Relaxed point defects in TaScW2C4 (Pnnm)

Each is one defect in a periodic cell, named by the atoms that it adds and removes. Nearby atoms may have rearranged, and its site needn't be the most stable one. Unless it was free, the lattice is the bulk crystal's, which may come from another functional.

Cu in place of one Sc atom (C64CuSc15Ta16W32), relaxed in r2SCAN:
128
Lattice="0 5.297 -6.129 0 10.5941 0 21.3823 21.1881 0" pbc="T T T"
C 0.001 5.297 -6.128
Ta 1.315 7.029 -6.128
C 2.706 8.78 -6.128
C 0 10.595 -6.128
W 3.93 10.583 -6.128
Ta 1.314 12.326 -6.128
C 2.708 14.075 -6.128
C 5.346 14.12 -6.128
C 8.012 14.147 -6.128
W 3.934 15.882 -6.128
W 6.736 15.883 -6.128
C 10.691 15.898 -6.128
Cu 9.667 17.686 -6.127
C 5.348 19.412 -6.128
C 8.02 19.391 -6.128
Sc 12.06 19.445 -6.128
W 6.721 21.178 -6.128
C 10.683 21.175 -6.128
W 14.655 21.206 -6.128
Sc 9.328 22.94 -6.128
C 13.36 22.945 -6.128
C 16.035 22.965 -6.128
Sc 12.038 24.731 -6.128
W 14.653 26.501 -6.128
W 17.451 26.497 -6.128
C 13.366 28.24 -6.128
C 16.034 28.261 -6.128
C 18.677 28.301 -6.128
Ta 20.07 30.051 -6.128
W 17.452 31.794 -6.128
C 18.677 33.598 -6.128
Ta 20.07 35.348 -6.128
C 0.001 7.946 -4.596
W 3.967 7.929 -4.597
Sc 1.36 9.699 -4.596
C 2.678 11.49 -4.596
C 5.341 11.468 -4.596
C 0.001 13.243 -4.596
W 3.967 13.228 -4.596
W 6.763 13.233 -4.593
Sc 1.361 14.997 -4.596
Ta 9.356 15.021 -4.613
C 7.98 16.734 -4.621
C 2.678 16.786 -4.595
C 5.34 16.767 -4.596
Ta 12.005 16.811 -4.593
W 6.765 18.521 -4.606
C 10.719 18.556 -4.583
W 14.624 18.551 -4.594
Ta 9.37 20.227 -4.614
C 16.041 20.316 -4.596
C 13.4 20.361 -4.594
C 7.98 22.017 -4.596
Ta 11.982 22.113 -4.594
C 10.69 23.828 -4.594
W 14.622 23.848 -4.596
W 17.418 23.854 -4.596
C 13.396 25.649 -4.595
C 16.04 25.613 -4.596
C 18.706 25.59 -4.596
Sc 20.023 27.381 -4.596
W 17.418 29.151 -4.596
C 18.706 30.887 -4.596
Sc 20.023 32.678 -4.596
C 0.001 5.298 -3.064
Ta 1.315 7.03 -3.064
C 2.707 8.778 -3.064
C 5.348 8.821 -3.069
C 0.001 10.595 -3.064
W 3.931 10.583 -3.065
W 6.725 10.577 -3.071
Ta 1.315 12.327 -3.064
C 2.707 14.076 -3.064
C 5.348 14.118 -3.059
C 8.012 14.132 -3.056
W 3.931 15.88 -3.063
W 6.725 15.874 -3.057
C 10.685 15.899 -3.076
Sc 9.328 17.644 -3.093
C 13.365 17.645 -3.061
C 8.012 19.429 -3.072
Sc 12.041 19.439 -3.06
C 10.685 21.196 -3.052
W 14.654 21.205 -3.064
W 17.452 21.2 -3.063
C 13.365 22.942 -3.067
C 16.036 22.965 -3.064
C 18.677 23.004 -3.064
Sc 12.041 24.736 -3.068
Ta 20.07 24.754 -3.064
W 14.654 26.502 -3.064
W 17.452 26.497 -3.064
C 16.036 28.262 -3.064
C 18.677 28.301 -3.064
Ta 20.07 30.051 -3.064
Sc 9.327 12.347 -3.035
C 0.001 2.649 -1.532
Sc 1.36 4.402 -1.532
C 2.678 6.193 -1.531
C 0.001 7.946 -1.532
W 3.967 7.931 -1.532
Sc 1.361 9.7 -1.531
C 7.98 11.436 -1.506
C 2.678 11.489 -1.532
C 5.34 11.47 -1.531
W 3.967 13.226 -1.531
W 6.765 13.224 -1.522
C 10.719 13.258 -1.544
Ta 9.369 14.93 -1.513
C 13.399 15.064 -1.534
C 7.98 16.72 -1.532
C 5.341 16.765 -1.532
Ta 11.982 16.816 -1.534
W 6.763 18.53 -1.535
C 10.69 18.531 -1.534
W 14.622 18.551 -1.531
Ta 9.356 20.319 -1.514
C 16.04 20.316 -1.531
C 18.706 20.293 -1.531
C 13.396 20.352 -1.533
Ta 12.004 22.108 -1.534
Sc 20.023 22.084 -1.531
W 14.624 23.848 -1.533
W 17.418 23.854 -1.531
C 16.041 25.613 -1.532
C 18.706 25.59 -1.532
Sc 20.023 27.381 -1.532
W 17.418 29.151 -1.532

Cu in place of one Ta atom (C64CuSc16Ta15W32), relaxed in r2SCAN:
128
Lattice="0 5.297 -6.129 0 10.5941 0 21.3823 21.1881 0" pbc="T T T"
Cu 0.94 7.031 -6.128
C 0.009 10.59 -6.128
W 3.945 10.596 -6.128
Ta 1.321 12.338 -6.128
C 2.715 14.097 -6.128
C 5.365 14.115 -6.128
C 8.023 14.137 -6.128
W 3.943 15.891 -6.128
W 6.738 15.874 -6.128
Sc 9.339 17.643 -6.128
C 5.378 19.406 -6.128
C 8.025 19.436 -6.128
Sc 12.053 19.434 -6.128
W 6.74 21.172 -6.128
C 10.696 21.187 -6.128
W 14.653 21.202 -6.128
Sc 9.339 22.941 -6.128
C 13.366 22.939 -6.128
C 16.022 22.96 -6.128
Sc 12.051 24.731 -6.128
C 21.293 26.417 -6.128
C 10.696 26.484 -6.128
W 14.653 26.501 -6.128
W 17.444 26.494 -6.128
C 13.368 28.237 -6.128
C 16.028 28.26 -6.128
C 18.67 28.302 -6.128
Ta 20.092 30.056 -6.128
W 17.446 31.789 -6.128
C 18.662 33.597 -6.128
Ta 20.114 35.367 -6.128
W 3.972 7.923 -4.603
Sc 1.372 9.667 -4.615
C 2.691 11.491 -4.59
C 5.363 11.464 -4.597
C 0.013 13.245 -4.595
W 3.971 13.231 -4.594
W 6.768 13.232 -4.597
Sc 1.361 15.047 -4.626
Ta 9.383 14.974 -4.596
C 7.996 16.722 -4.595
C 2.712 16.806 -4.604
C 5.361 16.76 -4.599
Ta 12.007 16.807 -4.596
W 6.772 18.526 -4.596
C 10.696 18.539 -4.596
W 14.622 18.549 -4.596
Ta 9.384 20.27 -4.596
C 16.033 20.317 -4.596
C 13.397 20.353 -4.596
C 7.995 22.021 -4.597
Ta 12.006 22.104 -4.596
C 10.696 23.835 -4.596
W 14.619 23.846 -4.597
W 17.41 23.849 -4.597
C 16.033 25.612 -4.595
C 18.698 25.582 -4.596
C 13.396 25.651 -4.596
Sc 20.022 27.386 -4.598
W 17.418 29.15 -4.594
C 21.333 29.164 -4.552
C 18.706 30.889 -4.592
Sc 20.034 32.685 -4.593
C 0.008 5.311 -3.079
Ta 1.326 7.041 -3.124
C 2.719 8.783 -3.069
C 5.372 8.816 -3.06
W 3.952 10.574 -3.073
W 6.741 10.576 -3.064
Sc 9.339 12.347 -3.064
C 2.72 14.08 -3.059
C 5.371 14.113 -3.067
C 8.024 14.138 -3.064
W 3.952 15.871 -3.055
W 6.741 15.873 -3.064
C 10.696 15.89 -3.064
Sc 9.339 17.644 -3.064
C 13.367 17.643 -3.064
C 8.024 19.435 -3.064
Sc 12.052 19.434 -3.064
C 10.696 21.187 -3.063
W 14.652 21.204 -3.063
W 17.443 21.199 -3.067
C 13.367 22.94 -3.064
C 16.025 22.963 -3.064
C 18.668 23.009 -3.069
Sc 12.052 24.731 -3.064
Ta 20.088 24.761 -3.067
W 14.652 26.501 -3.064
W 17.443 26.496 -3.06
C 16.025 28.26 -3.063
C 18.668 28.306 -3.059
Ta 20.088 30.058 -3.061
C 0.008 10.608 -3.048
Ta 1.326 12.338 -3.004
C 21.333 23.867 -1.575
Sc 1.372 4.37 -1.513
C 2.691 6.194 -1.538
C 0.013 7.948 -1.533
W 3.971 7.934 -1.533
Sc 1.361 9.75 -1.501
C 7.996 11.425 -1.533
C 2.712 11.509 -1.524
C 5.361 11.463 -1.529
W 3.972 13.22 -1.525
W 6.772 13.229 -1.531
C 10.696 13.242 -1.531
Ta 9.384 14.973 -1.532
C 13.397 15.056 -1.532
C 7.995 16.724 -1.531
C 5.363 16.761 -1.531
Ta 12.006 16.807 -1.532
W 6.768 18.529 -1.531
C 10.696 18.538 -1.532
W 14.619 18.549 -1.531
Ta 9.383 20.271 -1.531
C 16.033 20.315 -1.533
C 18.698 20.285 -1.531
C 13.396 20.354 -1.531
Ta 12.007 22.104 -1.531
Sc 20.022 22.089 -1.53
W 14.622 23.847 -1.532
W 17.418 23.853 -1.534
C 16.033 25.614 -1.532
C 18.706 25.592 -1.535
Sc 20.034 27.388 -1.534
W 17.41 29.146 -1.531
C 2.78 3.481 0.001

Cu in place of one W atom (C64CuSc16Ta16W31), relaxed in r2SCAN:
128
Lattice="0 5.297 -6.129 0 10.5941 0 21.3823 21.1881 0" pbc="T T T"
W 3.941 10.58 -6.128
C 2.734 14.003 -6.128
C 5.435 14.004 -6.128
C 7.993 14.153 -6.128
C 0.025 15.887 -6.128
W 6.602 15.876 -6.128
C 10.683 15.895 -6.128
Sc 9.315 17.641 -6.128
C 5.334 19.407 -6.128
C 8.02 19.428 -6.128
Sc 12.049 19.437 -6.128
W 6.74 21.157 -6.128
C 10.693 21.192 -6.128
W 14.656 21.21 -6.128
Sc 9.334 22.947 -6.128
C 13.368 22.947 -6.128
C 16.037 22.969 -6.128
Sc 12.046 24.737 -6.128
W 14.657 26.507 -6.128
W 17.456 26.502 -6.128
C 13.367 28.242 -6.128
C 16.038 28.267 -6.128
C 18.683 28.302 -6.128
W 17.454 31.798 -6.128
C 18.68 33.6 -6.128
Ta 20.086 35.349 -6.128
C 0.003 7.946 -4.593
W 3.962 7.932 -4.567
Sc 1.365 9.696 -4.592
C 2.68 11.486 -4.592
C 5.361 11.455 -4.613
C 0.004 13.247 -4.6
W 3.973 13.203 -4.609
W 6.768 13.218 -4.609
Sc 1.394 15.001 -4.604
Ta 9.361 14.976 -4.594
C 7.959 16.724 -4.602
C 2.699 16.818 -4.559
Ta 11.996 16.812 -4.597
W 6.763 18.533 -4.576
C 10.691 18.539 -4.597
W 14.623 18.556 -4.596
Ta 9.375 20.274 -4.597
C 16.043 20.321 -4.596
C 13.398 20.361 -4.595
C 7.998 22.019 -4.599
Ta 12.004 22.109 -4.595
C 10.688 23.841 -4.595
W 14.624 23.853 -4.596
W 17.422 23.86 -4.596
C 16.043 25.619 -4.596
C 18.711 25.592 -4.597
C 13.397 25.658 -4.597
Sc 20.031 27.377 -4.598
W 17.423 29.156 -4.596
C 18.709 30.888 -4.596
Sc 20.018 32.676 -4.598
C 5.419 16.822 -4.494
C 0.011 5.3 -3.066
Ta 1.276 7.031 -3.052
C 2.723 8.785 -3.053
C 0.011 10.597 -3.062
W 3.932 10.605 -3.072
W 6.733 10.587 -3.075
Ta 1.277 12.328 -3.077
Sc 9.332 12.348 -3.062
C 2.723 14.082 -3.075
C 5.344 14.127 -3.086
C 8.022 14.14 -3.065
W 3.933 15.902 -3.055
W 6.733 15.884 -3.052
C 10.69 15.893 -3.066
Sc 9.332 17.645 -3.066
C 13.368 17.649 -3.064
C 8.022 19.437 -3.062
Sc 12.049 19.438 -3.064
C 10.69 21.191 -3.061
W 14.656 21.21 -3.063
W 17.455 21.205 -3.063
C 13.368 22.946 -3.063
C 16.037 22.97 -3.064
C 18.68 23.004 -3.063
Sc 12.049 24.735 -3.064
Ta 20.074 24.746 -3.063
W 14.656 26.507 -3.064
W 17.455 26.502 -3.065
C 16.037 28.267 -3.063
C 18.68 28.301 -3.065
Ta 20.073 30.043 -3.065
C 5.345 8.829 -3.041
C 2.698 11.521 -1.568
C 5.419 11.524 -1.633
W 3.963 13.229 -1.56
W 6.764 13.236 -1.552
C 0.004 2.649 -1.534
Sc 1.365 4.399 -1.536
C 2.68 6.189 -1.536
C 0.004 7.95 -1.527
W 3.973 7.906 -1.519
Sc 1.394 9.704 -1.524
C 7.959 11.427 -1.526
C 10.691 13.242 -1.53
Ta 9.375 14.977 -1.531
C 13.398 15.064 -1.532
C 7.998 16.722 -1.529
C 5.361 16.751 -1.515
Ta 12.005 16.812 -1.532
W 6.768 18.515 -1.518
C 10.688 18.544 -1.533
W 14.624 18.556 -1.531
Ta 9.361 20.273 -1.533
C 16.043 20.322 -1.531
C 18.711 20.295 -1.53
C 13.397 20.361 -1.531
Ta 11.996 22.109 -1.53
Sc 20.031 22.079 -1.53
W 14.623 23.853 -1.532
W 17.423 23.859 -1.532
C 16.043 25.618 -1.532
C 18.709 25.591 -1.532
Sc 20.018 27.379 -1.53
W 17.422 29.157 -1.531
Ta 1.348 1.738 0
C 2.719 3.466 0
C 0.009 5.292 0
Ta 1.295 7.011 0.001
Cu 3.733 10.534 0
Ta 20.08 24.74 0

Cu in place of one C atom (C63CuSc16Ta16W32), relaxed in r2SCAN:
128
Lattice="0 5.297 -6.129 0 10.5941 0 21.3823 21.1881 0" pbc="T T T"
Sc 1.358 9.692 -4.605
C 2.648 11.504 -4.588
C 5.342 11.501 -4.614
W 3.958 13.243 -4.607
W 6.767 13.248 -4.606
Sc 1.339 14.996 -4.599
Ta 9.391 14.984 -4.591
C 5.344 16.744 -4.555
C 8.001 16.705 -4.581
C 2.656 16.753 -4.585
Ta 12.002 16.81 -4.597
C 10.7 18.54 -4.6
W 14.625 18.551 -4.596
Ta 9.377 20.269 -4.613
C 16.04 20.315 -4.597
C 13.401 20.356 -4.597
C 8.013 22.043 -4.593
Ta 12.002 22.104 -4.597
C 10.709 23.836 -4.598
W 14.626 23.849 -4.597
W 17.416 23.853 -4.597
C 16.04 25.612 -4.597
C 18.704 25.589 -4.595
C 13.402 25.654 -4.596
Sc 20.02 27.381 -4.597
W 17.417 29.149 -4.597
C 21.376 29.134 -4.601
C 18.703 30.885 -4.598
Sc 20.014 32.678 -4.597
C 21.366 34.429 -4.597
W 3.9 7.862 -4.487
W 6.831 18.479 -4.479
Ta 1.299 7.024 -3.058
W 3.924 10.566 -3.07
W 6.729 10.565 -3.074
Ta 1.299 12.321 -3.071
Sc 9.354 12.349 -3.069
C 2.677 14.077 -3.091
C 5.351 14.091 -3.093
C 8.047 14.143 -3.087
W 3.924 15.863 -3.059
W 6.729 15.862 -3.055
C 10.702 15.891 -3.062
Sc 9.354 17.646 -3.06
C 13.371 17.643 -3.064
Sc 12.055 19.435 -3.066
C 10.702 21.188 -3.067
W 14.657 21.205 -3.065
W 17.449 21.198 -3.065
C 13.371 22.94 -3.065
C 16.035 22.964 -3.065
C 18.672 23.004 -3.064
Sc 12.055 24.732 -3.063
Ta 20.07 24.754 -3.062
W 14.657 26.502 -3.064
W 17.449 26.495 -3.064
C 21.372 26.48 -3.059
C 16.035 28.261 -3.064
C 18.672 28.301 -3.065
Ta 20.07 30.051 -3.067
C 21.372 31.777 -3.07
C 2.677 8.78 -3.038
C 5.351 8.794 -3.036
C 8.047 19.44 -3.042
C 5.344 11.447 -1.574
W 3.9 13.159 -1.642
W 6.831 13.182 -1.65
Sc 1.358 4.395 -1.524
C 2.648 6.207 -1.541
W 3.958 7.946 -1.522
Sc 1.339 9.699 -1.53
C 8.001 11.408 -1.548
C 2.656 11.456 -1.544
C 10.7 13.243 -1.529
Ta 9.377 14.972 -1.516
C 13.401 15.059 -1.532
C 8.013 16.746 -1.536
C 5.342 16.798 -1.515
Ta 12.002 16.807 -1.532
W 6.767 18.545 -1.523
C 10.709 18.539 -1.531
W 14.626 18.552 -1.532
Ta 9.391 20.281 -1.538
C 16.04 20.315 -1.532
C 18.704 20.292 -1.534
C 13.402 20.357 -1.533
Ta 12.002 22.107 -1.532
Sc 20.02 22.084 -1.532
W 14.625 23.848 -1.533
C 21.376 23.837 -1.528
W 17.417 23.852 -1.532
C 16.04 25.612 -1.532
C 18.703 25.588 -1.531
Sc 20.014 27.381 -1.532
W 17.416 29.15 -1.532
C 21.366 29.132 -1.532
Ta 1.324 1.74 0
C 2.786 3.481 0
W 3.859 5.409 0
Ta 1.289 7.03 0
C 2.694 8.794 0
C 5.347 8.832 0
C 8.025 8.858 0
W 3.925 10.577 0
W 6.727 10.572 0
C 10.699 10.601 0
Sc 9.33 12.356 0
Cu 5.342 14.092 0
C 7.936 14.134 0
Sc 12.056 14.138 0
C 10.7 15.893 0
W 14.657 15.908 0
W 6.793 15.983 0
C 13.373 17.644 0
Sc 9.352 17.658 0
C 16.034 17.668 0
Sc 12.056 19.438 0
W 14.658 21.204 0
W 17.45 21.198 0
C 21.37 21.19 0
C 13.369 22.94 0
C 16.035 22.963 0
C 18.675 23.003 0
Ta 20.066 24.752 0
W 17.449 26.495 0
C 21.374 26.486 0
C 18.67 28.303 0
Ta 20.072 30.056 0
